Relaxed point defects in Y3GaO6 (Cmc21)

Each is one defect in a periodic cell, named by the atoms that it adds and removes. Nearby atoms may have rearranged, and its site needn't be the most stable one. Unless it was free, the lattice is the bulk crystal's, which may come from another functional.

One interstitial Ga atom (Ga9O48Y24, charge +1), loosely relaxed in r2SCAN:
81
Lattice="-8.845 0 5.4031 -8.845 0 -5.4031 0 -11.0942 0" pbc="T T T"
Ga -8.818 -3.432 -4.948
O -8.844 -5.129 -4.177
O -8.841 -7.947 -4.109
O -10.243 -2.613 -4.084
O -10.363 -10.87 -3.978
O -7.505 -10.965 -3.901
O -7.423 -2.662 -3.855
Y -9.113 -1.12 -2.787
Y -11.611 -9.875 -2.472
Y -6.089 -9.946 -2.505
Y -10.589 -4.397 -2.489
Ga -4.182 -1.861 -2.549
Y -7.247 -4.671 -2.391
Ga -8.844 -7.79 -2.284
Ga -13.247 -2.149 -2.289
Ga -6.438 -1.882 -2.324
O -8.81 -6.089 -1.482
O -13.252 -0.436 -1.52
O -4.122 -0.278 -1.475
O -13.289 -8.69 -1.407
O -4.433 -8.684 -1.431
O -8.918 -3.19 -1.432
O -11.811 -2.915 -1.416
O -3.137 -2.905 -1.433
O -7.472 -8.634 -1.322
O -10.269 -8.479 -1.307
O -14.637 -2.929 -1.304
O -7.352 -0.52 -1.285
O -10.241 -0.104 -1.276
O -5.83 -5.88 -1.226
O -14.674 -5.744 -1.224
O -11.833 -5.738 -1.247
O -2.988 -5.704 -1.248
O -6.229 -3.164 -0.963
Y -17.665 -9.951 -0.014
Y -8.861 -9.966 0.01
Y -13.238 -4.433 -0.014
Y -4.461 -4.425 -0.045
Y -15.96 -6.743 0.23
Y -10.538 -6.719 0.229
Y -1.721 -6.716 0.234
Y -11.442 -1.211 0.154
Y -14.89 -1.146 0.223
Y -2.737 -1.14 0.167
Y -7.129 -6.761 0.291
Ga -13.252 -8.963 0.408
Ga -4.443 -8.961 0.386
Ga -8.755 -3.406 0.401
Y -6.113 -1.204 0.48
O -13.024 -2.42 1.067
O -13.288 -10.674 1.178
O -4.484 -10.649 1.216
O -8.795 -5.117 1.181
O -8.861 -7.973 1.304
O -4.387 -2.405 1.288
O -14.669 -8.21 1.381
O -11.863 -8.175 1.36
O -5.821 -8.175 1.389
O -3.05 -8.168 1.359
O -3.026 -5.364 1.44
O -10.164 -2.617 1.375
O -10.256 -10.932 1.46
O -7.441 -10.89 1.463
O -14.681 -5.38 1.487
O -11.814 -5.374 1.454
O -5.852 -5.372 1.471
O -7.449 -2.607 1.514
Y -13.225 -6.696 2.682
Y -4.425 -6.672 2.675
Y -8.831 -1.139 2.725
Y -11.493 -9.882 2.946
Y -10.548 -4.365 2.919
Y -6.139 -9.886 2.954
Y -7.134 -4.396 2.97
Ga -8.848 -7.669 3.122
O -8.829 -5.97 3.9
O -7.458 -8.468 4.083
O -10.235 -8.446 4.098
O -8.834 -3.157 4.054
O -10.181 -0.17 4.176
O -7.364 -0.176 4.187

One interstitial Ga atom (Ga9O48Y24, charge +2, atomic moments summing to 0.8 μB), loosely relaxed in r2SCAN:
81
Lattice="-8.845 0 5.4031 -8.845 0 -5.4031 0 -11.0942 0" pbc="T T T"
Ga -8.816 -3.419 -4.96
O -8.8 -5.114 -4.18
O -8.839 -7.961 -4.102
O -10.236 -2.637 -4.045
O -7.533 -11.013 -3.888
O -10.384 -10.892 -3.942
O -7.408 -2.638 -3.885
Y -9.218 -1.154 -2.703
Y -6.154 -9.82 -2.553
Ga -6.53 -1.576 -2.56
Y -11.637 -9.869 -2.456
Y -7.185 -4.588 -2.442
Y -10.543 -4.428 -2.45
Ga -8.875 -7.741 -2.282
Ga -13.201 -2.157 -2.29
Ga -4.145 -2.184 -2.343
O -8.826 -6.037 -1.5
O -4.277 -0.509 -1.475
O -13.265 -0.44 -1.525
O -4.463 -8.751 -1.431
O -13.311 -8.683 -1.417
O -8.812 -3.191 -1.415
O -11.765 -2.884 -1.366
O -5.777 -2.927 -1.442
O -7.497 -8.577 -1.311
O -10.285 -8.468 -1.312
O -2.928 -3.01 -1.278
O -14.599 -2.924 -1.308
O -7.401 -0.479 -1.303
O -5.824 -5.78 -1.211
O -2.991 -5.77 -1.231
O -14.676 -5.727 -1.229
O -11.841 -5.729 -1.225
O -10.309 -0.107 -1.205
Y -0.02 -9.968 -0.004
Y -8.896 -9.936 0.032
Y -4.378 -4.459 0.007
Y -13.24 -4.43 0.002
Y -14.888 -1.114 0.112
Y -1.717 -6.753 0.25
Y -15.974 -6.731 0.211
Y -10.551 -6.729 0.246
Y -2.729 -1.173 0.201
Y -7.138 -6.726 0.277
Y -11.531 -1.186 0.259
Ga -13.243 -8.953 0.396
Ga -4.458 -8.958 0.396
Ga -8.812 -3.412 0.419
Y -6.069 -1.157 0.394
O -13.278 -10.663 1.154
O -4.489 -10.657 1.199
O -8.806 -5.121 1.202
O -8.86 -7.958 1.301
O -13.15 -2.449 1.25
O -4.398 -2.417 1.289
O -7.442 -10.901 1.429
O -14.672 -8.194 1.354
O -11.869 -8.179 1.38
O -5.836 -8.16 1.377
O -3.062 -8.178 1.364
O -10.199 -2.632 1.404
O -7.412 -2.62 1.393
O -10.262 -10.929 1.488
O -14.662 -5.398 1.474
O -11.818 -5.376 1.485
O -5.822 -5.364 1.467
O -2.983 -5.378 1.473
Y -13.23 -6.702 2.69
Y -4.422 -6.674 2.691
Y -8.844 -1.156 2.707
Y -6.174 -9.859 2.925
Y -7.087 -4.365 2.948
Y -11.556 -9.934 2.954
Y -10.475 -4.449 2.953
Ga -8.875 -7.692 3.122
O -8.852 -5.991 3.908
O -8.765 -3.155 4.042
O -10.259 -8.492 4.094
O -7.482 -8.472 4.089
O -10.231 -0.198 4.179
O -7.415 -0.151 4.16

O in place of one Y atom (Ga8O49Y23, charge +1, atomic moments summing to 1.7 μB), loosely relaxed in r2SCAN:
80
Lattice="-8.845 0 5.4031 -8.845 0 -5.4031 0 -11.0942 0" pbc="T T T"
Ga -8.906 -3.374 -4.979
O -9.016 -5.001 -4.09
O -8.907 -8.044 -4.042
O -7.454 -2.673 -4.027
O -10.278 -2.554 -4.003
O -10.235 -10.891 -3.938
O -7.389 -10.938 -3.925
Y -8.855 -1.122 -2.717
Y -4.353 -6.762 -2.599
Y -11.505 -9.91 -2.476
Y -10.6 -4.346 -2.501
Y -6.12 -9.982 -2.415
Y -7.289 -4.403 -2.445
Ga -8.804 -7.697 -2.269
Ga -13.309 -2.153 -2.299
Ga -4.468 -2.156 -2.258
O -8.843 -5.992 -1.487
O -13.312 -0.479 -1.48
O -4.462 -0.449 -1.495
O -13.244 -8.717 -1.425
O -4.381 -8.727 -1.403
O -8.868 -3.163 -1.42
O -7.427 -8.489 -1.281
O -10.233 -8.446 -1.287
O -5.864 -5.725 -1.295
O -14.641 -3.078 -1.327
O -5.877 -2.967 -1.337
O -11.87 -2.878 -1.32
O -3.076 -2.939 -1.287
O -11.902 -5.705 -1.225
O -3.019 -5.739 -1.181
O -10.261 -0.166 -1.228
O -7.444 -0.208 -1.22
O -14.779 -5.837 -0.942
Y -8.83 -9.953 0.007
Y -17.625 -9.908 -0.023
Y -4.444 -4.415 0.016
Y -13.069 -4.259 -0.009
Y -10.542 -6.711 0.243
Y -1.519 -6.647 0.247
O -15.385 -6.178 0.215
Y -14.997 -1.196 0.243
Y -6.162 -1.214 0.239
Y -11.575 -1.095 0.245
Y -2.726 -1.134 0.245
Y -7.131 -6.749 0.253
Ga -13.286 -8.971 0.384
Ga -4.355 -8.977 0.414
Ga -8.901 -3.388 0.404
O -8.888 -5.093 1.15
O -13.253 -10.665 1.185
O -4.36 -10.67 1.202
O -14.795 -5.458 1.242
O -5.761 -8.182 1.343
O -8.849 -7.903 1.286
O -13.268 -2.401 1.316
O -4.45 -2.406 1.291
O -11.903 -8.164 1.371
O -2.983 -8.142 1.38
O -7.49 -2.658 1.402
O -10.303 -2.614 1.36
O -10.258 -10.887 1.472
O -7.424 -10.947 1.461
O -14.579 -8.22 1.513
O -11.936 -5.372 1.507
O -3.023 -5.379 1.466
O -5.859 -5.428 1.62
Y -4.327 -6.772 2.629
Y -8.864 -1.128 2.704
Y -6.127 -9.969 2.927
Y -7.287 -4.375 2.93
Y -11.513 -9.905 2.956
Y -10.608 -4.364 2.958
Ga -8.798 -7.636 3.141
O -8.97 -5.876 3.75
O -7.471 -8.607 3.931
O -8.899 -3.123 4.007
O -10.231 -8.42 4.083
O -7.417 -0.256 4.171
O -10.266 -0.161 4.175

O in place of one Y atom (Ga8O49Y23, charge -1), loosely relaxed in r2SCAN:
80
Lattice="-8.845 0 5.4031 -8.845 0 -5.4031 0 -11.0942 0" pbc="T T T"
Ga -8.912 -3.362 -4.971
O -9.04 -4.985 -4.086
O -8.991 -8.05 -4.037
O -7.465 -2.649 -4.023
O -10.284 -2.532 -4.001
O -10.246 -10.878 -3.923
O -7.388 -10.934 -3.911
Y -4.411 -6.778 -2.688
Y -13.229 -6.73 -2.714
Y -8.852 -1.106 -2.71
Y -7.253 -4.455 -2.509
Y -10.593 -4.343 -2.494
Y -11.497 -9.869 -2.447
Y -6.092 -9.945 -2.412
Ga -8.778 -7.708 -2.291
Ga -4.456 -2.168 -2.26
Ga -13.295 -2.132 -2.293
O -8.799 -6.001 -1.5
O -13.279 -0.451 -1.486
O -4.459 -0.468 -1.479
O -13.244 -8.701 -1.373
O -4.359 -8.733 -1.359
O -8.849 -3.168 -1.425
O -5.872 -2.976 -1.35
O -10.201 -8.453 -1.267
O -7.42 -8.497 -1.258
O -5.858 -5.731 -1.295
O -14.653 -2.982 -1.326
O -11.874 -2.886 -1.312
O -3.061 -2.936 -1.283
O -11.845 -5.705 -1.224
O -3.023 -5.739 -1.193
O -10.26 -0.159 -1.211
O -7.448 -0.214 -1.199
O -14.701 -5.709 -1.087
Y -17.61 -9.857 0.009
Y -8.821 -9.948 0.019
Y -4.442 -4.44 -0.001
Y -13.125 -4.322 -0.019
O -15.304 -6.231 0.152
Y -6.158 -1.218 0.245
Y -10.528 -6.723 0.252
Y -7.133 -6.726 0.25
Y -1.537 -6.663 0.271
Y -14.982 -1.192 0.259
Y -11.569 -1.098 0.26
Y -2.727 -1.105 0.255
Ga -8.873 -3.387 0.405
Ga -13.308 -8.935 0.46
Ga -4.37 -8.949 0.45
O -8.867 -5.093 1.141
O -13.208 -10.694 1.184
O -4.373 -10.657 1.216
O -8.828 -7.899 1.294
O -14.729 -5.435 1.26
O -13.262 -2.423 1.316
O -4.437 -2.394 1.293
O -11.825 -8.171 1.373
O -5.79 -8.17 1.375
O -3.023 -8.114 1.431
O -10.277 -2.611 1.364
O -7.475 -2.648 1.412
O -10.236 -10.896 1.491
O -7.398 -10.943 1.479
O -11.898 -5.369 1.491
O -3.041 -5.366 1.483
O -14.554 -8.276 1.626
O -5.868 -5.393 1.584
Y -8.845 -1.118 2.72
Y -11.5 -9.872 2.957
Y -6.117 -9.943 2.957
Y -10.6 -4.386 2.958
Y -7.251 -4.392 2.991
Ga -8.803 -7.628 3.148
O -8.978 -5.873 3.745
O -7.487 -8.611 3.926
O -8.892 -3.117 4.014
O -10.233 -8.41 4.101
O -7.399 -0.249 4.19
O -10.252 -0.142 4.19

O in place of one Y atom (Ga8O49Y23, charge -3), loosely relaxed in r2SCAN:
80
Lattice="-8.845 0 5.4031 -8.845 0 -5.4031 0 -11.0942 0" pbc="T T T"
Ga -8.919 -3.404 -4.985
O -9.012 -8.077 -4.071
O -9.065 -5.025 -4.109
O -10.276 -10.911 -3.96
O -7.482 -2.659 -4.041
O -10.294 -2.553 -4.032
O -7.424 -10.943 -3.932
Y -8.867 -1.137 -2.738
Y -11.53 -9.885 -2.487
Y -6.107 -9.949 -2.454
Y -7.227 -4.484 -2.5
Y -10.609 -4.376 -2.494
Ga -8.788 -7.743 -2.325
Ga -13.309 -2.154 -2.292
Ga -4.511 -2.202 -2.3
O -8.822 -6.054 -1.52
O -4.476 -0.484 -1.509
O -13.271 -0.446 -1.529
O -4.387 -8.751 -1.397
O -13.264 -8.72 -1.412
O -8.871 -3.185 -1.429
O -10.206 -8.52 -1.314
O -7.445 -8.544 -1.288
O -11.802 -5.763 -1.268
O -14.58 -5.645 -1.302
O -3.09 -2.955 -1.341
O -14.707 -2.903 -1.311
O -11.915 -2.94 -1.326
O -5.91 -2.933 -1.271
O -10.274 -0.191 -1.255
O -5.91 -5.851 -1.227
O -3.029 -5.758 -1.22
O -7.461 -0.237 -1.226
Y -4.487 -4.476 -0.058
Y -8.842 -9.985 -0.018
Y -17.644 -9.883 -0.019
Y -13.276 -4.458 -0.038
Y -10.52 -6.764 0.202
Y -14.984 -1.192 0.241
Y -11.578 -1.151 0.228
Y -6.156 -1.212 0.24
Y -2.751 -1.142 0.212
Y -7.175 -6.749 0.258
Y -1.585 -6.679 0.258
Ga -13.34 -8.914 0.423
Ga -4.398 -8.936 0.42
Ga -8.841 -3.423 0.403
O -8.847 -5.139 1.111
O -13.23 -10.658 1.158
O -4.402 -10.661 1.171
O -11.847 -8.204 1.342
O -8.864 -7.974 1.291
O -10.254 -2.637 1.348
O -4.443 -2.399 1.287
O -13.237 -2.261 1.266
O -5.822 -8.194 1.368
O -3.031 -8.141 1.385
O -14.752 -5.579 1.384
O -11.769 -5.463 1.406
O -5.915 -5.374 1.442
O -3.069 -5.351 1.449
O -7.471 -2.643 1.403
O -10.25 -10.938 1.463
O -7.425 -10.947 1.468
O -14.608 -8.269 1.566
O -14.012 -4.488 2.121
Y -13.282 -6.725 2.678
Y -4.474 -6.667 2.701
Y -8.846 -1.165 2.702
Y -11.537 -9.894 2.908
Y -6.132 -9.946 2.938
Y -10.599 -4.426 2.906
Y -7.162 -4.481 3.046
Ga -8.838 -7.663 3.134
O -9.008 -5.919 3.739
O -7.521 -8.642 3.912
O -8.899 -3.159 4.004
O -10.267 -8.449 4.082
O -10.272 -0.168 4.154
O -7.423 -0.249 4.168

O in place of one Y atom (Ga8O49Y23, charge -5), loosely relaxed in r2SCAN:
80
Lattice="-8.845 0 5.4031 -8.845 0 -5.4031 0 -11.0942 0" pbc="T T T"
Ga -8.868 -3.41 -4.927
O -8.928 -8.037 -3.973
O -8.997 -4.988 -3.972
O -7.436 -2.629 -4.001
O -10.24 -2.539 -3.975
O -10.226 -10.894 -3.893
O -7.383 -10.934 -3.869
Y -8.815 -1.143 -2.688
Y -13.235 -6.658 -2.635
Y -7.102 -4.524 -2.502
Y -11.507 -9.894 -2.42
Y -6.034 -9.929 -2.422
Y -10.53 -4.388 -2.349
Ga -4.383 -2.196 -2.254
Ga -13.24 -2.125 -2.261
Ga -8.754 -7.722 -2.225
O -4.411 -0.475 -1.48
O -13.193 -0.421 -1.512
O -13.309 -8.738 -1.43
O -4.302 -8.73 -1.377
O -8.742 -6.033 -1.423
O -8.798 -3.158 -1.35
O -10.166 -8.525 -1.259
O -7.374 -8.541 -1.258
O -5.801 -2.966 -1.298
O -14.654 -2.87 -1.301
O -11.847 -2.894 -1.288
O -2.978 -2.92 -1.281
O -11.75 -5.784 -1.178
O -5.793 -5.805 -1.183
O -14.53 -5.672 -1.243
O -10.232 -0.207 -1.193
O -7.398 -0.228 -1.196
O -3.032 -5.658 -1.037
Y -8.789 -9.958 0.02
Y -17.582 -9.838 0.043
Y -13.292 -4.414 0.007
Y -4.42 -4.429 0.052
Y -2.668 -1.12 0.234
Y -7.098 -6.735 0.295
Y -14.946 -1.168 0.284
Y -11.53 -1.161 0.301
Y -6.093 -1.198 0.255
Ga -13.434 -8.968 0.401
Ga -4.284 -8.906 0.445
Y -10.497 -6.769 0.396
Y -1.499 -6.642 0.353
Ga -8.753 -3.408 0.475
O -13.318 -10.721 1.147
O -4.343 -10.64 1.172
O -11.919 -8.314 1.174
O -8.719 -5.104 1.231
O -8.672 -8.044 1.262
O -4.377 -2.353 1.318
O -13.233 -2.348 1.32
O -5.722 -8.166 1.363
O -11.844 -5.141 1.405
O -10.153 -2.588 1.405
O -7.366 -2.622 1.44
O -7.384 -10.965 1.48
O -10.223 -10.896 1.513
O -2.963 -8.122 1.479
O -5.834 -5.368 1.513
O -14.595 -8.232 1.605
O -2.992 -5.306 1.575
O -14.471 -5.207 1.622
O -10.566 -6.811 2.559
Y -13.117 -6.644 2.667
Y -8.803 -1.159 2.75
Y -6.163 -9.862 2.92
Y -11.385 -9.716 2.968
Y -10.481 -4.574 2.979
Y -7.115 -4.498 3.122
Ga -8.967 -7.536 3.164
O -7.593 -8.594 3.858
O -8.763 -5.831 4.057
O -8.828 -3.106 4.068
O -7.356 -0.198 4.207
O -10.203 -0.145 4.184
O -10.207 -8.523 4.401

O in place of one Y atom (Ga8O49Y23, charge +2, atomic moments summing to 2.6 μB), loosely relaxed in r2SCAN:
80
Lattice="-8.845 0 5.4031 -8.845 0 -5.4031 0 -11.0942 0" pbc="T T T"
Y -8.857 -9.928 -5.326
Ga -8.903 -3.374 -4.977
O -9.011 -5.002 -4.087
O -8.89 -8.039 -4.036
O -7.453 -2.663 -4.029
O -10.28 -2.559 -4.002
O -10.247 -10.906 -3.918
O -7.398 -10.938 -3.916
Y -8.858 -1.142 -2.697
Y -4.338 -6.749 -2.588
Y -11.49 -9.891 -2.466
Y -10.6 -4.337 -2.503
Y -6.116 -10.005 -2.396
Y -7.289 -4.405 -2.445
Ga -8.794 -7.693 -2.265
Ga -13.307 -2.163 -2.299
Ga -4.47 -2.16 -2.267
O -8.835 -5.992 -1.473
O -13.334 -0.474 -1.503
O -4.465 -0.455 -1.496
O -13.274 -8.709 -1.431
O -4.365 -8.727 -1.407
O -8.871 -3.163 -1.413
O -7.416 -8.497 -1.282
O -10.234 -8.439 -1.286
O -5.853 -5.724 -1.3
O -14.655 -3.055 -1.323
O -5.88 -2.972 -1.346
O -11.874 -2.876 -1.313
O -3.082 -2.945 -1.291
O -2.992 -5.758 -1.182
O -11.911 -5.698 -1.231
O -10.268 -0.16 -1.221
O -7.452 -0.214 -1.213
O -14.798 -5.85 -0.95
Y -8.834 -9.954 0.004
Y -4.432 -4.419 0.007
Y -13.078 -4.26 -0.007
Y -7.118 -6.75 0.243
Y -10.548 -6.697 0.225
O -15.419 -6.152 0.215
Y -6.178 -1.252 0.224
Y -15.004 -1.182 0.241
Y -11.576 -1.103 0.247
Y -1.503 -6.635 0.272
Y -2.741 -1.158 0.254
Ga -13.26 -8.991 0.371
Ga -4.344 -8.967 0.41
Ga -8.919 -3.393 0.408
O -13.253 -10.674 1.176
O -4.361 -10.663 1.204
O -14.801 -5.458 1.239
O -8.902 -5.095 1.164
O -8.849 -7.905 1.276
O -13.287 -2.389 1.304
O -4.46 -2.417 1.292
O -11.908 -8.17 1.378
O -5.758 -8.192 1.351
O -2.967 -8.142 1.371
O -7.508 -2.661 1.407
O -10.311 -2.611 1.369
O -7.418 -10.961 1.46
O -10.259 -10.888 1.477
O -14.55 -8.229 1.516
O -11.939 -5.365 1.508
O -3.013 -5.381 1.459
O -5.849 -5.429 1.614
Y -4.315 -6.764 2.616
Y -8.88 -1.109 2.704
Y -6.03 -10.029 2.851
Y -7.27 -4.363 2.917
Y -11.526 -9.941 2.962
Y -10.609 -4.356 2.961
Ga -8.863 -7.594 3.089
O -8.945 -5.881 3.765
O -7.454 -8.576 3.907
O -8.886 -3.111 4.008
O -10.165 -8.465 4.086
O -10.276 -0.171 4.196
O -7.431 -0.115 4.169

O in place of one Y atom (Ga8O49Y23, charge -2, atomic moments summing to 0.9 μB), loosely relaxed in r2SCAN:
80
Lattice="-8.845 0 5.4031 -8.845 0 -5.4031 0 -11.0942 0" pbc="T T T"
Ga -8.918 -3.359 -4.96
O -9.033 -4.992 -4.097
O -9 -8.045 -4.048
O -7.495 -2.608 -4.016
O -10.307 -2.542 -3.999
O -10.258 -10.888 -3.927
O -7.403 -10.919 -3.91
Y -8.857 -1.117 -2.715
Y -11.519 -9.886 -2.455
Y -7.212 -4.468 -2.503
Y -10.595 -4.356 -2.462
Y -6.1 -9.94 -2.412
Ga -8.797 -7.714 -2.297
Ga -13.306 -2.177 -2.271
Ga -4.482 -2.184 -2.267
O -8.833 -6.016 -1.495
O -13.3 -0.479 -1.488
O -4.478 -0.476 -1.479
O -13.256 -8.732 -1.388
O -4.379 -8.733 -1.369
O -8.879 -3.144 -1.412
O -10.221 -8.48 -1.288
O -7.445 -8.502 -1.257
O -14.711 -5.761 -1.254
O -14.681 -3.007 -1.305
O -5.877 -2.967 -1.302
O -11.889 -2.908 -1.292
O -3.069 -2.923 -1.292
O -5.872 -5.77 -1.185
O -11.862 -5.738 -1.237
O -3.034 -5.722 -1.213
O -10.278 -0.169 -1.22
O -7.465 -0.214 -1.199
O -14.696 -6.525 -0.084
Y -17.626 -9.862 0.015
Y -8.842 -9.948 0.006
Y -13.214 -4.399 0.041
Y -4.448 -4.44 0.002
Y -10.533 -6.729 0.232
Y -2.736 -1.112 0.245
Y -7.144 -6.731 0.278
Y -1.545 -6.651 0.257
Y -14.991 -1.187 0.268
Y -6.161 -1.197 0.25
Y -11.588 -1.116 0.26
Ga -4.387 -8.952 0.435
Ga -8.869 -3.371 0.407
Ga -13.34 -8.908 0.458
O -8.822 -5.08 1.148
O -13.23 -10.671 1.185
O -4.393 -10.663 1.205
O -8.854 -7.915 1.302
O -13.252 -2.368 1.306
O -4.45 -2.395 1.306
O -11.854 -8.156 1.358
O -5.795 -8.176 1.385
O -3.019 -8.136 1.4
O -10.262 -2.596 1.384
O -7.478 -2.624 1.421
O -10.256 -10.887 1.484
O -7.425 -10.929 1.48
O -11.782 -5.373 1.457
O -3.028 -5.364 1.472
O -14.592 -8.265 1.64
O -5.857 -5.379 1.575
O -14.485 -5.072 1.631
Y -13.309 -6.678 2.667
Y -4.353 -6.729 2.659
Y -8.867 -1.109 2.721
Y -11.527 -9.841 2.941
Y -6.12 -9.955 2.955
Y -10.604 -4.373 2.963
Y -7.268 -4.388 2.969
Ga -8.809 -7.633 3.149
O -8.973 -5.879 3.75
O -7.498 -8.624 3.925
O -8.9 -3.112 4.022
O -10.238 -8.408 4.102
O -7.416 -0.25 4.19
O -10.275 -0.127 4.181

O in place of one Y atom (Ga8O49Y23, charge -4, atomic moments summing to 0.9 μB), loosely relaxed in r2SCAN:
80
Lattice="-8.845 0 5.4031 -8.845 0 -5.4031 0 -11.0942 0" pbc="T T T"
Ga -8.857 -3.399 -4.92
O -8.949 -8.045 -4.012
O -8.991 -4.994 -3.999
O -7.429 -2.62 -3.991
O -10.234 -2.54 -3.972
O -10.228 -10.886 -3.902
O -7.387 -10.912 -3.887
Y -8.812 -1.133 -2.694
Y -13.242 -6.662 -2.627
Y -7.099 -4.509 -2.499
Y -11.502 -9.891 -2.421
Y -6.056 -9.92 -2.422
Y -10.516 -4.384 -2.364
Ga -8.746 -7.726 -2.263
Ga -4.39 -2.19 -2.251
Ga -13.239 -2.132 -2.248
O -4.407 -0.463 -1.484
O -13.199 -0.432 -1.489
O -13.286 -8.738 -1.41
O -4.32 -8.73 -1.367
O -8.751 -6.04 -1.447
O -10.154 -8.526 -1.278
O -7.388 -8.531 -1.252
O -8.792 -3.154 -1.35
O -5.8 -2.961 -1.288
O -14.639 -2.89 -1.276
O -11.844 -2.911 -1.281
O -2.977 -2.897 -1.275
O -11.751 -5.769 -1.172
O -5.802 -5.799 -1.171
O -14.536 -5.671 -1.226
O -10.231 -0.204 -1.198
O -7.399 -0.221 -1.193
O -3.029 -5.633 -1.03
Y -8.798 -9.97 0.025
Y -17.593 -9.837 0.012
Y -13.284 -4.442 0.003
Y -4.423 -4.422 0.069
Y -10.487 -6.8 0.31
Y -7.101 -6.725 0.295
Y -14.937 -1.168 0.29
Y -11.524 -1.182 0.286
Y -6.093 -1.195 0.26
Y -2.675 -1.122 0.256
Ga -13.389 -8.963 0.423
Y -1.521 -6.628 0.353
Ga -4.316 -8.909 0.452
Ga -8.746 -3.416 0.473
O -13.294 -10.719 1.181
O -4.35 -10.642 1.187
O -11.852 -8.346 1.206
O -8.703 -5.116 1.213
O -8.725 -8.013 1.292
O -13.215 -2.369 1.325
O -4.382 -2.358 1.33
O -5.744 -8.167 1.384
O -11.796 -5.248 1.45
O -10.162 -2.628 1.418
O -7.379 -10.955 1.484
O -10.215 -10.943 1.509
O -2.969 -8.125 1.454
O -5.833 -5.372 1.525
O -7.372 -2.618 1.452
O -14.559 -8.219 1.616
O -2.995 -5.319 1.587
O -14.431 -5.176 1.651
O -10.655 -6.65 2.509
Y -13.161 -6.661 2.702
Y -8.79 -1.149 2.755
Y -6.145 -9.882 2.942
Y -11.467 -9.837 2.94
Y -10.469 -4.472 3.032
Ga -8.918 -7.549 3.144
Y -7.103 -4.488 3.123
O -7.571 -8.607 3.872
O -8.797 -5.851 3.998
O -8.817 -3.111 4.072
O -10.234 -8.453 4.226
O -7.356 -0.214 4.212
O -10.214 -0.133 4.196

O in place of one Ga atom (Ga7O49Y24, charge +1, atomic moments summing to 1.7 μB), loosely relaxed in r2SCAN:
80
Lattice="-8.845 0 5.4031 -8.845 0 -5.4031 0 -11.0942 0" pbc="T T T"
Ga -8.846 -3.425 -4.962
O -8.856 -7.999 -4.484
O -8.846 -5.12 -4.124
O -10.244 -2.623 -4.016
O -7.454 -2.606 -4.017
O -10.261 -10.939 -3.946
O -7.438 -10.918 -3.923
Y -13.267 -6.674 -2.669
Y -4.449 -6.677 -2.669
Y -8.859 -1.122 -2.703
Y -11.586 -9.942 -2.54
Y -6.14 -9.933 -2.451
Y -10.621 -4.329 -2.475
Y -7.08 -4.313 -2.489
Ga -13.287 -2.122 -2.284
Ga -4.409 -2.119 -2.289
O -9.076 -7.542 -2.026
O -13.271 -0.414 -1.518
O -4.424 -0.426 -1.49
O -13.193 -8.701 -1.386
O -4.413 -8.704 -1.398
O -10.108 -8.273 -1.385
O -8.956 -6.263 -1.393
O -8.852 -3.289 -1.407
O -14.663 -2.921 -1.308
O -11.867 -2.874 -1.328
O -5.808 -2.907 -1.329
O -3.038 -2.922 -1.303
O -14.675 -5.711 -1.209
O -11.829 -5.705 -1.181
O -5.906 -5.719 -1.215
O -3.038 -5.716 -1.203
O -7.44 -0.218 -1.224
O -10.27 -0.061 -1.232
O -7.278 -8.571 -1.061
Y -8.792 -9.959 0.04
Y -13.263 -4.383 0.009
Y -4.462 -4.411 0.013
Y -6.129 -1.183 0.245
Y -2.719 -1.19 0.231
Y -11.554 -1.129 0.237
Y -15.95 -6.7 0.266
Y -7.131 -6.745 0.303
Y -1.748 -6.698 0.264
Y -14.972 -1.166 0.254
Ga -13.273 -8.95 0.434
Ga -4.425 -8.942 0.419
Y -10.594 -6.646 0.386
Ga -8.861 -3.416 0.43
O -13.256 -10.656 1.201
O -4.388 -10.645 1.216
O -8.881 -5.139 1.155
O -8.87 -7.938 1.322
O -13.259 -2.365 1.295
O -4.432 -2.388 1.3
O -14.668 -8.169 1.409
O -11.878 -8.158 1.395
O -5.799 -8.175 1.43
O -3.026 -8.161 1.4
O -10.249 -2.614 1.38
O -7.454 -2.639 1.375
O -10.251 -10.911 1.481
O -7.402 -10.92 1.48
O -5.847 -5.372 1.504
O -14.665 -5.343 1.484
O -11.881 -5.32 1.534
O -3.042 -5.35 1.496
Y -8.843 -1.153 2.687
Y -11.559 -9.929 2.947
Y -6.113 -9.933 2.961
Y -10.573 -4.352 2.996
Y -7.134 -4.378 2.968
Ga -8.838 -7.677 3.146
O -8.85 -5.958 3.9
O -8.847 -3.161 4.024
O -10.242 -8.475 4.081
O -7.421 -8.466 4.073
O -10.28 -0.219 4.152
O -7.408 -0.21 4.161
Y -8.846 -10.048 5.347
